Relaxed surfaces of LaUSe2 (R-3m)

Miller indices refer to the conventional cell with roughly a = 4.2 Å, c = 21.2 Å. A slab's termination, or an adsorbate's site, needn't be the most stable one. Unless it was free, the lattice is the bulk crystal's, which may come from another functional.

A (10-14) slab (4 La, 8 Se and 4 U atoms, net moment 12.9 μB), relaxed in r2SCAN:
16
Lattice="4.253 0 0 0 8.5079 0 0 0 24.7324" pbc="T T F"
Se 0 4.362 7.6
Se 0 8.492 7.646
La 2.127 2.165 8.047
U 2.127 6.426 8.111
U 0 0.002 10.715
La 0 4.249 10.712
Se 2.127 2.075 11.012
Se 2.127 6.433 10.966
Se 0 0.047 13.72
Se 0 4.197 13.767
U 2.127 2.12 14.017
La 2.127 6.382 14.021
U 0 4.205 16.621
La 0 8.466 16.685
Se 2.127 2.139 17.086
Se 2.127 6.269 17.132

A (10-17) slab (10 La, 20 Se and 10 U atoms, net moment 33.8 μB), relaxed in r2SCAN:
40
Lattice="4.253 0 0 0 22.1023 0 0 0 27.2176" pbc="T T F"
La 0 13.743 8.14
Se 2.127 11.645 8.276
Se 0 0.64 8.467
U 2.127 20.937 9.163
U 0 9.844 9.265
Se 2.127 7.754 9.375
Se 0 18.819 9.367
La 2.127 16.753 10.148
La 0 5.794 10.363
Se 2.127 3.668 10.657
Se 0 14.715 10.857
U 0 1.664 11.197
U 2.127 12.673 11.221
Se 2.127 21.762 11.861
Se 0 10.699 11.954
La 2.127 8.56 12.419
La 0 19.605 12.385
Se 2.127 17.554 13.087
Se 0 6.513 13.196
U 2.127 4.5 13.609
U 0 15.551 13.609
Se 0 2.487 14.022
Se 2.127 13.548 14.131
La 2.127 0.44 14.799
La 0 11.497 14.832
Se 0 20.403 15.264
Se 2.127 9.34 15.357
U 0 7.336 16.021
U 2.127 18.429 15.997
Se 0 16.387 16.361
Se 2.127 5.331 16.56
La 0 3.206 16.854
La 2.127 14.349 17.07
Se 2.127 1.245 17.843
Se 0 12.283 17.851
U 0 21.257 17.952
U 2.127 10.165 18.054
Se 0 8.36 18.751
Se 2.127 19.457 18.942
La 0 17.359 19.077

A (10-17) slab (5 La, 10 Se and 5 U atoms, net moment 10.6 μB), relaxed in r2SCAN with the first 8 atoms held:
20
Lattice="4.253 0 0 -2.1265 11.0511 0 0 0 26.592" pbc="T T F"
U 0 1.635 11.293
Se 0 10.678 11.825
La 2.127 8.593 12.451
Se 0 6.509 13.077
U 2.127 4.5 13.609
Se 0 2.491 14.141
La 2.127 0.406 14.767
Se 2.127 9.373 15.392
La 2.127 2.634 8.159
Se 0.001 0.577 8.32
U 0.001 9.809 9.168
Se 2.128 7.729 9.377
La 0.001 5.682 10.214
Se 2.128 3.637 10.851
U 0.001 7.362 15.964
Se 2.128 5.371 16.535
La 0.002 3.281 16.921
Se 2.128 1.274 17.81
U 2.128 10.189 18.067
Se 0.002 8.364 18.712

A (11-26) slab (6 La, 12 Se and 6 U atoms, net moment 21 μB), relaxed in r2SCAN:
24
Lattice="7.3665 0 0 2.4555 8.1458 0 0 0 26.4592" pbc="T T F"
Se 2.647 1.47 7.932
La 6.164 7.069 8.927
U 4.907 2.873 9.022
Se 7.447 4.368 9.441
Se 6.234 0.345 9.547
U 1.254 1.838 10.491
La 2.456 5.901 10.599
Se 3.651 3.28 11.501
Se 4.9 7.463 11.512
U 4.926 0.738 12.275
La 6.185 4.8 12.273
Se 7.358 2.153 13.171
Se 8.603 6.367 13.288
La 2.409 3.72 14.186
U 3.668 7.782 14.184
Se 3.694 1.057 14.948
Se 4.943 5.239 14.958
La 6.138 2.619 15.86
U 7.341 6.681 15.968
Se 7.271 0.029 16.912
Se 8.514 4.152 17.018
U 3.687 5.646 17.437
La 2.431 1.451 17.532
Se 5.947 7.05 18.527
